Relaxed structures from a DFT study of these cases:
- methoxo(methyl)bis(methylcyclopentadienyl)hafnium adsorbed on a full inhibitor layer of butanethiol (bound by BuSH → C4H9S* + ½ H2; 5.7 per nm²) on bare Ru(0001)
- the reaction Hf(MeCp)2Me(OMe) → Hf(MeCp)2(OMe)* + Me* (Hf(MeCp)2Me(OMe) = methoxo(methyl)bis(methylcyclopentadienyl)hafnium) at a full inhibitor layer of butanethiol (bound by BuSH → C4H9S* + ½ H2; 5.7 per nm²) on bare Ru(0001)
- the reaction Hf(MeCp)2Me(OMe) → C14H19HfO* + H* (by C-H scission; Hf(MeCp)2Me(OMe) = methoxo(methyl)bis(methylcyclopentadienyl)hafnium) at a full inhibitor layer of butanethiol (bound by BuSH → C4H9S* + ½ H2; 5.7 per nm²) on bare Ru(0001)
- the reaction [C4H9S]* + Hf(MeCp)2Me(OMe) → Me* + [C4H9S]Hf(MeCp)2(OMe) (Hf(MeCp)2Me(OMe) = methoxo(methyl)bis(methylcyclopentadienyl)hafnium) at a full inhibitor layer of butanethiol (bound by BuSH → C4H9S* + ½ H2; 5.7 per nm²) on bare Ru(0001)
- methoxo(methyl)bis(methylcyclopentadienyl)hafnium adsorbed on a full inhibitor layer of butanethiol (bound by BuSH → C4H9S* + ½ H2; 5.7 per nm²), less one molecule per cell, on bare Ru(0001)
- the reaction Hf(MeCp)2Me(OMe) → C14H19HfO* + H* (by C-H scission; Hf(MeCp)2Me(OMe) = methoxo(methyl)bis(methylcyclopentadienyl)hafnium) at a full inhibitor layer of butanethiol (bound by BuSH → C4H9S* + ½ H2; 5.7 per nm²), less one molecule per cell, on bare Ru(0001)
- the reaction Hf(MeCp)2Me(OMe) → Hf(MeCp)2(OMe)* + Me* (Hf(MeCp)2Me(OMe) = methoxo(methyl)bis(methylcyclopentadienyl)hafnium) at a full inhibitor layer of butanethiol (bound by BuSH → C4H9S* + ½ H2; 5.7 per nm²), less one molecule per cell, on bare Ru(0001)
- the reaction [C4H9S]* + Hf(MeCp)2Me(OMe) → Me* + [C4H9S]Hf(MeCp)2(OMe) (Hf(MeCp)2Me(OMe) = methoxo(methyl)bis(methylcyclopentadienyl)hafnium) at a full inhibitor layer of butanethiol (bound by BuSH → C4H9S* + ½ H2; 5.7 per nm²), less one molecule per cell, on bare Ru(0001)

They can include metastable forms and reference structures, such as a clean host or a free molecule. Learned potentials proposed many of the starting structures, and made any amorphous part.

A slab (C50H101HfORu100S9), relaxed in r2SCAN+rVV10 with the first 50 atoms held:
262
Lattice="13.485 0 0 -6.7425 11.6784 0 0 0 32.5" pbc="T T F"
Ru 0 1.557 6
Ru 2.697 1.557 6
Ru 5.394 1.557 6
Ru 8.091 1.557 6
Ru 10.788 1.557 6
Ru -1.349 3.893 6
Ru 1.348 3.893 6
Ru 4.045 3.893 6
Ru 6.742 3.893 6
Ru 9.439 3.893 6
Ru -2.697 6.229 6
Ru 0 6.229 6
Ru 2.697 6.229 6
Ru 5.394 6.229 6
Ru 8.091 6.229 6
Ru -4.046 8.564 6
Ru -1.349 8.564 6
Ru 1.348 8.564 6
Ru 4.045 8.564 6
Ru 6.742 8.564 6
Ru -5.394 10.9 6
Ru -2.697 10.9 6
Ru 0 10.9 6
Ru 2.697 10.9 6
Ru 5.394 10.9 6
Ru 1.348 0.779 8.126
Ru 4.045 0.779 8.126
Ru 6.742 0.779 8.126
Ru 9.439 0.779 8.126
Ru 12.136 0.779 8.126
Ru 0 3.114 8.126
Ru 2.697 3.114 8.126
Ru 5.394 3.114 8.126
Ru 8.091 3.114 8.126
Ru 10.788 3.114 8.126
Ru -1.349 5.45 8.126
Ru 1.348 5.45 8.126
Ru 4.045 5.45 8.126
Ru 6.742 5.45 8.126
Ru 9.439 5.45 8.126
Ru -2.697 7.786 8.126
Ru 0 7.786 8.126
Ru 2.697 7.786 8.126
Ru 5.394 7.786 8.126
Ru 8.091 7.786 8.126
Ru -4.046 10.121 8.126
Ru -1.349 10.121 8.126
Ru 1.348 10.121 8.126
Ru 4.045 10.121 8.126
Ru 6.742 10.121 8.126
Ru 5.388 1.556 10.237
Ru 8.087 1.551 10.241
Ru 10.783 1.559 10.239
Ru -1.358 3.894 10.247
Ru 6.735 3.9 10.244
Ru -2.701 6.234 10.232
Ru -0.009 6.222 10.231
Ru 8.09 6.23 10.243
Ru -4.05 8.569 10.239
Ru -1.347 8.557 10.241
Ru 1.354 8.555 10.248
Ru 4.053 8.565 10.236
Ru -2.708 10.903 10.238
Ru 0.004 10.905 10.245
Ru 2.702 10.9 10.232
Ru 0.01 1.554 10.259
Ru 2.69 1.569 10.253
Ru 1.357 3.883 10.25
Ru 4.041 3.893 10.255
Ru 9.446 3.895 10.252
Ru 2.698 6.231 10.258
Ru 5.4 6.241 10.253
Ru 6.736 8.571 10.269
Ru -5.391 10.904 10.266
Ru 5.398 10.9 10.258
Ru 1.353 0.784 12.345
Ru 4.054 0.775 12.294
Ru 6.77 0.774 12.316
Ru 9.433 0.768 12.294
Ru 12.128 0.78 12.315
Ru -0.006 3.136 12.317
Ru 5.398 3.096 12.312
Ru 10.776 3.112 12.318
Ru 8.072 3.152 12.296
Ru -1.336 5.437 12.304
Ru 4.047 5.424 12.314
Ru 9.412 5.436 12.323
Ru 1.333 5.478 12.295
Ru 6.754 5.464 12.282
Ru -2.68 7.747 12.308
Ru 0.006 7.792 12.315
Ru 2.702 7.771 12.324
Ru 8.088 7.776 12.318
Ru -4.019 10.121 12.326
Ru -1.341 10.117 12.297
Ru 1.342 10.13 12.312
Ru 4.044 10.115 12.314
Ru 2.688 3.148 12.355
Ru 5.428 7.772 12.352
Ru 6.748 10.176 12.351
S -4.026 8.488 14.02
S 4.026 8.571 14.025
S 0.009 9.314 14.034
S 5.363 1.505 14.052
S 10.654 1.569 14.069
S -0.156 4.609 14.118
S 3.599 4.304 14.298
S 8.502 4.403 14.258
S -5.872 11.325 14.324
H 6.222 4.641 15.104
H 7.08 6.193 15.123
H 2.068 5.995 15.223
H -0.11 1.64 15.289
H -2.2 4.258 15.302
C 7.173 5.126 15.346
H 8.645 1.44 15.356
H 3.518 1.768 15.505
C -0.052 0.603 15.625
C 9.69 1.279 15.635
C -1.191 4.496 15.64
C 2.857 5.354 15.625
H 12.417 0.205 15.682
C 4.489 1.292 15.664
H 4.325 0.214 15.756
H 9.84 0.214 15.836
C -4.501 8.208 15.777
H 7.907 8.392 15.795
C 3.865 8.875 15.84
C 0.172 9.111 15.848
H 3.704 5.982 15.922
H -1.599 6.58 15.858
H 9.169 7.144 15.949
H 5.812 9.748 15.901
H 3.257 9.78 15.914
H 1.061 8.494 15.997
H -0.794 3.653 16.213
H -0.703 8.54 16.165
H 1.147 10.984 16.19
H -0.597 11.061 16.178
H 3.3 8.037 16.252
C -1.134 5.777 16.442
H 5.752 8.088 16.451
C 5.222 9.045 16.496
H -3.949 10.137 16.523
C 0.245 10.462 16.527
H 9.888 3.183 16.58
H 1.428 4.044 16.554
H -0.087 6.064 16.592
H 5.253 2.973 16.743
H -2.705 8.912 16.739
H 6.277 1.55 16.837
C 5.232 1.882 16.843
C 10.113 2.137 16.803
C 2.391 4.51 16.797
C 7.581 4.876 16.79
C -3.786 9.085 16.782
H 1.688 0.874 16.859
H 11.194 2.069 16.945
H 8.614 5.214 16.937
C 0.676 0.462 16.952
H 3.095 3.684 16.954
H 7.586 3.797 16.982
H -5.939 11.076 17.184
H 6.685 6.65 17.581
H 5.651 5.238 17.68
H -2.903 5.591 17.661
C -1.817 5.626 17.801
C 6.687 5.578 17.802
H 8.319 1.807 17.944
H -0.114 2.221 17.908
H 1.678 6.206 17.927
C 5.113 9.528 17.944
C 0.225 10.38 18.05
H 4.469 10.417 17.969
H 12.398 0.781 18.139
C -0.055 1.144 18.106
H 3.502 1.721 18.11
C 9.403 1.727 18.089
C 2.288 5.309 18.094
C 4.57 1.477 18.157
H -1.542 4.66 18.24
C -4.312 8.799 18.189
H 8.082 8.913 18.185
H 2.329 9.944 18.244
H 4.623 0.387 18.258
H 9.602 0.667 18.293
H -1.66 7.722 18.343
H 1.303 8.516 18.344
H 6.094 9.869 18.286
H 3.288 5.672 18.363
H -4.124 7.748 18.435
H -0.73 9.957 18.379
H 0.261 11.401 18.447
H 3.661 8.024 18.556
C 1.376 9.571 18.624
C -1.448 6.74 18.77
C 4.588 8.476 18.913
H 0.694 4.164 19.016
H -0.38 6.706 19.002
H 5.315 7.672 19.045
H -3.911 10.752 19.033
H 9.659 3.637 19.073
C 1.712 4.493 19.243
C 7.154 5.359 19.235
C 9.83 2.578 19.277
H 5.071 3.23 19.327
H -2.627 9.581 19.314
C -3.711 9.702 19.255
H 6.261 1.933 19.439
C 5.189 2.144 19.376
H 2.314 3.597 19.418
H 8.154 5.776 19.384
C 0.599 0.905 19.46
H 1.642 1.231 19.463
H 10.896 2.448 19.488
H 7.203 4.295 19.475
H -2.003 6.659 19.709
H 1.41 9.622 19.714
H -6.156 11.521 19.717
H 4.385 8.91 19.893
H 6.485 5.832 19.959
H 9.277 2.319 20.183
H 1.683 5.061 20.174
H -4.118 9.488 20.245
H 0.082 1.447 20.255
H 4.729 1.795 20.303
H 3.168 11.358 20.291
H -0.358 10.949 20.587
H 2.508 7.6 20.719
H -0.036 6.987 21.293
C 3.434 11.232 21.348
H 4.443 10.802 21.391
H -1.616 8.766 21.516
C -0.568 10.728 21.623
H 7.744 1.291 21.687
C 2.106 7.423 21.706
H 10.214 0.548 21.809
C 0.758 7.121 22.01
O 2.517 10.418 21.994
C -1.224 9.574 22.114
H 4.638 8.462 22.266
C 7.217 1.193 22.637
H 6.505 2.021 22.706
C -0.223 11.554 22.718
C 2.836 7.498 22.915
Hf 1.161 9.424 22.928
H 4.883 6.865 22.973
C 4.295 7.785 23.05
H 7.945 1.315 23.441
C 0.648 6.998 23.415
C -1.283 9.678 23.521
C -0.663 10.896 23.891
H -0.252 6.771 23.967
C 1.925 7.239 23.969
H 4.523 8.241 24.014
H -1.719 8.958 24.197
H -0.54 11.261 24.898
H 2.172 7.234 25.019
C 1.92 10.02 24.967
H 2.949 9.674 25.109
H 1.934 11.111 25.057
H 1.331 9.636 25.807

A slab (C50H101HfORu100S9), relaxed in r2SCAN+rVV10 with the first 50 atoms held:
262
Lattice="13.485 0 0 -6.7425 11.6784 0 0 0 32.5" pbc="T T F"
Ru 0 1.557 6
Ru 2.697 1.557 6
Ru 5.394 1.557 6
Ru 8.091 1.557 6
Ru 10.788 1.557 6
Ru -1.349 3.893 6
Ru 1.348 3.893 6
Ru 4.045 3.893 6
Ru 6.742 3.893 6
Ru 9.439 3.893 6
Ru -2.697 6.229 6
Ru 0 6.229 6
Ru 2.697 6.229 6
Ru 5.394 6.229 6
Ru 8.091 6.229 6
Ru -4.046 8.564 6
Ru -1.349 8.564 6
Ru 1.348 8.564 6
Ru 4.045 8.564 6
Ru 6.742 8.564 6
Ru -5.394 10.9 6
Ru -2.697 10.9 6
Ru 0 10.9 6
Ru 2.697 10.9 6
Ru 5.394 10.9 6
Ru 1.348 0.779 8.126
Ru 4.045 0.779 8.126
Ru 6.742 0.779 8.126
Ru 9.439 0.779 8.126
Ru 12.136 0.779 8.126
Ru 0 3.114 8.126
Ru 2.697 3.114 8.126
Ru 5.394 3.114 8.126
Ru 8.091 3.114 8.126
Ru 10.788 3.114 8.126
Ru -1.349 5.45 8.126
Ru 1.348 5.45 8.126
Ru 4.045 5.45 8.126
Ru 6.742 5.45 8.126
Ru 9.439 5.45 8.126
Ru -2.697 7.786 8.126
Ru 0 7.786 8.126
Ru 2.697 7.786 8.126
Ru 5.394 7.786 8.126
Ru 8.091 7.786 8.126
Ru -4.046 10.121 8.126
Ru -1.349 10.121 8.126
Ru 1.348 10.121 8.126
Ru 4.045 10.121 8.126
Ru 6.742 10.121 8.126
Ru 2.691 1.568 10.248
Ru 5.389 1.556 10.235
Ru 8.089 1.552 10.241
Ru 10.784 1.558 10.24
Ru -1.36 3.893 10.241
Ru 1.359 3.883 10.25
Ru 6.735 3.901 10.246
Ru -2.706 6.236 10.225
Ru -0.007 6.222 10.228
Ru 8.088 6.23 10.245
Ru -4.052 8.571 10.238
Ru -1.348 8.557 10.241
Ru 1.353 8.555 10.246
Ru 4.052 8.563 10.236
Ru -2.707 10.903 10.24
Ru 0.004 10.904 10.245
Ru 2.702 10.9 10.232
Ru 0.01 1.552 10.256
Ru 4.041 3.895 10.259
Ru 9.444 3.894 10.252
Ru 2.698 6.23 10.261
Ru 5.399 6.239 10.258
Ru 6.735 8.571 10.272
Ru -5.392 10.904 10.264
Ru 5.397 10.898 10.26
Ru 1.355 0.786 12.341
Ru 4.051 0.775 12.296
Ru 6.774 0.773 12.313
Ru 9.433 0.766 12.297
Ru 12.129 0.779 12.315
Ru -0.004 3.132 12.31
Ru 5.403 3.099 12.313
Ru 10.778 3.113 12.318
Ru 8.071 3.152 12.301
Ru -1.352 5.44 12.289
Ru 4.042 5.425 12.328
Ru 9.413 5.435 12.322
Ru 1.328 5.472 12.302
Ru 6.751 5.464 12.288
Ru -2.682 7.749 12.303
Ru 0.005 7.792 12.313
Ru 2.696 7.769 12.321
Ru 8.082 7.774 12.322
Ru -4.02 10.122 12.325
Ru -1.341 10.117 12.299
Ru 1.339 10.128 12.311
Ru 4.042 10.113 12.318
Ru 2.696 3.145 12.356
Ru 5.427 7.769 12.353
Ru 6.749 10.178 12.354
S 5.376 1.496 14.034
S -4.022 8.497 14.01
S 4.021 8.556 14.018
S 0.019 9.307 14.037
S 10.672 1.559 14.06
S -0.16 4.643 14.068
S 3.574 4.271 14.308
S 8.547 4.399 14.265
S -5.858 11.342 14.327
H 7.221 6.257 15.132
H -0.144 1.663 15.236
H 6.324 4.733 15.236
H 2.191 6.05 15.264
H 8.743 1.365 15.447
H -2.046 4.217 15.435
C 7.3 5.199 15.401
C -0.013 0.652 15.623
H 3.668 1.812 15.617
C 2.592 5.104 15.638
C 4.65 1.342 15.718
C 9.805 1.251 15.676
C -1.03 4.53 15.682
H 5.847 9.738 15.735
H 12.484 0.206 15.761
C -4.429 8.304 15.792
H 7.98 8.49 15.839
C 3.926 8.823 15.842
C 0.26 9.146 15.847
H 10.012 0.196 15.881
H 4.505 0.27 15.881
H 1.757 4.434 15.853
H -1.515 6.604 15.868
H 9.249 7.251 16.014
H 1.115 8.479 15.977
H 3.271 9.691 15.962
H -0.282 11.192 16.024
H -0.536 3.729 16.24
H -0.632 8.641 16.223
H 1.426 10.905 16.2
H 3.433 7.948 16.269
H 5.859 8.125 16.415
C 5.307 9.071 16.415
H -3.841 10.267 16.402
C -1.001 5.831 16.453
C 0.444 10.513 16.475
H 5.581 3.068 16.553
H 9.962 3.173 16.587
H 4.273 6.009 16.606
H 0.037 6.164 16.572
H -2.607 9.044 16.671
C -3.685 9.233 16.726
H 1.761 1.111 16.754
H 6.495 1.593 16.806
C 5.479 2.005 16.795
C 10.25 2.143 16.811
C 7.811 5.005 16.825
H 8.882 5.241 16.844
C 0.792 0.621 16.914
H 11.338 2.128 16.893
C 3.483 5.291 16.855
H 7.735 3.946 17.1
H 3.993 4.347 17.075
H -5.722 11.259 17.171
H 7.19 6.915 17.568
H -2.73 5.546 17.705
C -1.648 5.664 17.826
C 5.269 9.666 17.821
H 4.608 10.543 17.814
H -0.072 2.344 17.882
H 6.04 5.634 17.884
C 7.11 5.866 17.868
H 2.133 6.631 17.881
H 1.075 4.325 17.953
C 0.277 10.508 17.99
C 0.07 1.277 18.09
C 9.634 1.726 18.144
H 8.541 1.754 18.06
H 3.777 2.149 18.092
C 2.726 5.735 18.108
H 6.262 10.046 18.076
H 12.551 0.85 18.178
C 4.827 1.838 18.164
C -4.187 9.043 18.157
H -5.275 9.174 18.166
H -0.733 10.159 18.231
H -1.296 4.731 18.281
H -1.663 7.775 18.339
H 9.894 0.682 18.362
H 4.809 0.776 18.429
H 1.263 8.615 18.394
H 0.337 11.54 18.354
H -4.012 8.007 18.468
H 2.315 10.026 18.524
C 1.827 4.646 18.676
H 3.827 8.291 18.685
C 1.304 9.658 18.718
C -1.352 6.82 18.769
H 3.449 6.033 18.875
C 4.821 8.687 18.895
H -3.716 11.036 18.851
H 5.513 3.705 19.016
H 2.419 3.769 18.95
H -0.279 6.887 18.971
H 5.505 7.838 18.959
H 9.845 3.668 19.076
H -2.473 9.844 19.217
C -3.551 10 19.152
C 5.521 2.639 19.256
C 10.089 2.625 19.287
C 7.701 5.693 19.261
H 8.765 5.948 19.266
C 0.8 1.108 19.415
H 1.827 1.475 19.354
H 6.566 2.333 19.366
H 11.172 2.561 19.424
H 7.61 4.661 19.606
H 1.305 4.981 19.574
H 0.845 0.054 19.702
H -1.87 6.7 19.724
H 1.144 9.675 19.799
H 4.79 9.164 19.878
H 7.205 6.335 19.993
H 0.3 1.652 20.219
H 9.614 2.356 20.232
H 5.034 2.511 20.224
H -3.957 9.868 20.157
H -0.567 11.339 20.561
H 2.776 8.183 20.737
H 8.59 0.314 20.799
H -1.147 8.658 20.751
H 3.186 10.838 20.897
H 4.633 0.196 21.219
H 0.664 6.593 21.184
C 2.47 11.417 21.497
C -1.114 11.508 21.49
C 2.501 7.747 21.686
C -1.228 8.932 21.792
C 1.383 6.914 21.922
H 6.139 0.618 22.044
H 9.778 0.448 22.112
C -1.221 10.258 22.296
O 1.69 10.599 22.298
H 4.531 9.523 22.351
H -1.493 6.966 22.814
C -1.425 8.04 22.881
C 3.178 7.955 22.912
H 5.306 8.124 23.091
C 4.418 8.761 23.121
Hf 0.882 9.047 23.112
C 1.367 6.593 23.301
C -1.334 10.172 23.697
H 0.64 5.975 23.806
C 2.468 7.239 23.906
C -1.466 8.803 24.06
H 4.407 9.263 24.09
H -1.317 11.007 24.38
H 2.724 7.204 24.954
H -1.567 8.424 25.065
C 1.324 9.612 25.249
H 2.402 9.712 25.413
H 0.87 10.58 25.485
H 0.954 8.896 25.991

A slab (C46H92HfORu100S8), relaxed in r2SCAN+rVV10 with the first 50 atoms held:
248
Lattice="13.485 0 0 -6.7425 11.6784 0 0 0 32.5" pbc="T T F"
Ru 0 1.557 6
Ru 2.697 1.557 6
Ru 5.394 1.557 6
Ru 8.091 1.557 6
Ru 10.788 1.557 6
Ru -1.349 3.893 6
Ru 1.348 3.893 6
Ru 4.045 3.893 6
Ru 6.742 3.893 6
Ru 9.439 3.893 6
Ru -2.697 6.229 6
Ru 0 6.229 6
Ru 2.697 6.229 6
Ru 5.394 6.229 6
Ru 8.091 6.229 6
Ru -4.046 8.564 6
Ru -1.349 8.564 6
Ru 1.348 8.564 6
Ru 4.045 8.564 6
Ru 6.742 8.564 6
Ru -5.394 10.9 6
Ru -2.697 10.9 6
Ru 0 10.9 6
Ru 2.697 10.9 6
Ru 5.394 10.9 6
Ru 1.348 0.779 8.126
Ru 4.045 0.779 8.126
Ru 6.742 0.779 8.126
Ru 9.439 0.779 8.126
Ru 12.136 0.779 8.126
Ru 0 3.114 8.126
Ru 2.697 3.114 8.126
Ru 5.394 3.114 8.126
Ru 8.091 3.114 8.126
Ru 10.788 3.114 8.126
Ru -1.349 5.45 8.126
Ru 1.348 5.45 8.126
Ru 4.045 5.45 8.126
Ru 6.742 5.45 8.126
Ru 9.439 5.45 8.126
Ru -2.697 7.786 8.126
Ru 0 7.786 8.126
Ru 2.697 7.786 8.126
Ru 5.394 7.786 8.126
Ru 8.091 7.786 8.126
Ru -4.046 10.121 8.126
Ru -1.349 10.121 8.126
Ru 1.348 10.121 8.126
Ru 4.045 10.121 8.126
Ru 6.742 10.121 8.126
Ru 5.388 1.558 10.236
Ru 8.094 1.554 10.245
Ru 10.789 1.559 10.234
Ru -1.359 3.89 10.244
Ru 6.738 3.899 10.249
Ru -2.707 6.242 10.23
Ru -0.005 6.225 10.233
Ru 5.399 6.233 10.249
Ru -4.046 8.569 10.235
Ru 4.053 8.562 10.234
Ru -5.389 10.908 10.249
Ru -2.7 10.906 10.235
Ru 0.006 10.906 10.247
Ru 2.705 10.904 10.238
Ru 0.006 1.545 10.258
Ru 2.684 1.561 10.257
Ru 1.358 3.884 10.255
Ru 4.042 3.889 10.258
Ru 9.445 3.895 10.256
Ru 2.697 6.23 10.266
Ru 8.093 6.231 10.253
Ru -1.355 8.557 10.256
Ru 1.355 8.556 10.253
Ru 6.745 8.564 10.256
Ru 5.394 10.9 10.266
Ru 1.349 0.776 12.302
Ru 4.026 0.766 12.315
Ru 6.785 0.778 12.314
Ru 9.454 0.767 12.309
Ru 0.009 3.117 12.318
Ru 5.409 3.101 12.317
Ru 10.788 3.102 12.326
Ru 8.085 3.16 12.314
Ru -1.356 5.449 12.29
Ru 4.042 5.416 12.328
Ru 9.426 5.427 12.321
Ru 1.322 5.47 12.31
Ru 6.744 5.466 12.281
Ru -2.697 7.766 12.327
Ru 0.003 7.803 12.324
Ru 2.7 7.766 12.328
Ru 5.432 7.763 12.335
Ru 8.069 7.792 12.334
Ru -4.04 10.132 12.302
Ru -1.343 10.117 12.304
Ru 1.345 10.133 12.317
Ru 4.049 10.121 12.323
Ru 6.762 10.158 12.286
Ru 12.183 0.746 12.354
Ru 2.696 3.136 12.365
S 5.385 1.492 14.019
S 4.08 8.541 14.006
S 10.747 1.532 14.074
S -0.185 4.628 14.064
S -4.082 8.626 14.068
S 0.015 9.338 14.053
S 3.571 4.27 14.32
S 8.625 4.398 14.279
H 7.183 6.307 14.824
H -4.285 11.424 14.846
H -5.865 10.712 15.002
H 6.438 4.761 15.284
C 7.37 5.331 15.287
H 2.456 6.191 15.307
H 8.797 1.332 15.425
H -1.972 4.009 15.469
C -4.912 10.838 15.533
H 1.604 4.682 15.647
C 2.586 5.149 15.614
H 5.154 10.558 15.555
C 9.85 1.164 15.665
C -1.021 4.492 15.696
H -1.858 6.458 15.704
C -4.266 9.483 15.723
H 10.006 0.093 15.813
C 4.829 1.392 15.773
H 3.802 1.766 15.752
H 1.515 1.878 15.791
C 4.204 8.66 15.842
C 0.134 9.1 15.875
H 4.808 0.323 16.01
H -0.048 1.118 15.99
H 0.827 8.267 16.011
H -3.25 9.56 16.123
H 4.456 7.657 16.195
H -0.862 8.775 16.191
H 3.193 8.911 16.178
H 6.223 9.319 16.177
H 0.026 11.215 16.195
H -0.411 3.819 16.307
C -1.216 5.843 16.35
C 5.209 9.722 16.264
H -0.252 6.358 16.42
H -4.848 8.811 16.363
H 1.63 10.551 16.359
C 0.913 1.284 16.488
H 5.591 3.252 16.48
H 6.744 1.933 16.604
H 10.122 3.047 16.625
H 8.922 5.993 16.607
C 0.578 10.36 16.595
C 5.686 2.192 16.732
C 7.948 5.493 16.684
C 10.302 1.992 16.849
C -5.149 11.635 16.806
H 4.306 5.376 16.884
H 11.38 1.877 17.01
C 3.274 5.015 16.958
H 8.141 4.5 17.112
H 3.337 3.954 17.228
H 6.883 7.284 17.207
H 2.547 0.136 17.317
H 0.743 1.872 17.394
H -5.763 11.057 17.506
C 7.045 6.283 17.622
H -2.752 5.128 17.674
C -1.827 5.709 17.743
H 6.059 5.809 17.657
C 4.941 10.23 17.68
H 3.897 10.555 17.73
H 2.531 6.844 17.786
H -2.827 7.635 17.786
H 8.472 1.685 17.934
H 5.544 11.126 17.865
C 9.549 1.629 18.127
H 1.49 5.464 18.073
C 2.54 5.782 18.051
C 0.384 10.274 18.11
C 5.253 1.958 18.177
H 4.163 2.064 18.246
H -0.68 10.124 18.33
H 9.753 0.589 18.398
H -1.151 5.127 18.381
C -2.117 7.058 18.387
H 0.907 8.182 18.403
H 5.476 0.921 18.45
H -1.208 7.656 18.48
H 4.661 8.268 18.582
H 2.266 9.289 18.562
H 0.656 11.238 18.551
H 6.266 8.952 18.822
C 1.199 9.168 18.767
C 5.203 9.199 18.769
H 5.682 3.946 18.914
C 7.616 6.379 19.029
H 8.573 6.903 19.03
H 9.625 3.576 19.08
H -4.988 9.619 19.112
H -2.894 11.292 19.072
H 7.001 2.801 19.156
C 5.914 2.909 19.166
C 9.915 2.544 19.288
H 7.782 5.382 19.448
C 3.161 5.597 19.429
H 4.206 5.922 19.436
H -2.542 6.952 19.387
H 0.56 0.582 19.513
H 2.156 1.318 19.484
H 10.995 2.537 19.46
H 3.141 4.546 19.728
H 6.94 6.911 19.704
H 4.894 9.567 19.751
C -3.113 10.577 19.849
H 1.069 9.163 19.851
C -4.228 9.696 19.875
C 1.342 1.011 20.148
H 9.425 2.237 20.215
H 5.566 2.73 20.186
H 2.629 6.174 20.189
H 12.015 0.071 20.593
H 0.93 1.922 20.599
H 5.737 0.358 20.863
C -2.35 10.379 21.017
C -4.16 8.954 21.067
H -0.217 10.478 21.115
H 12.263 1.615 21.405
H 8.622 8.2 21.386
C -1.087 11.082 21.383
C 12.087 0.552 21.569
C -3.025 9.4 21.794
Hf -4.592 11.354 21.767
H 6.335 9.471 21.88
H 11.116 0.449 22.062
C 6.413 11.627 22.416
O 3.378 1.006 22.454
C 6.752 10.255 22.495
H -1.043 11.283 22.454
H 3.417 3.04 22.708
H -2.697 9.028 22.754
C 3.598 2.114 23.266
C 0.443 0.626 23.391
C -5.785 10.085 23.538
H 0.44 1.694 23.556
H 4.634 2.131 23.623
H 8.146 9.152 23.848
H 2.936 2.113 24.143
C -5.52 11.355 24.091
H -4.812 11.569 24.879
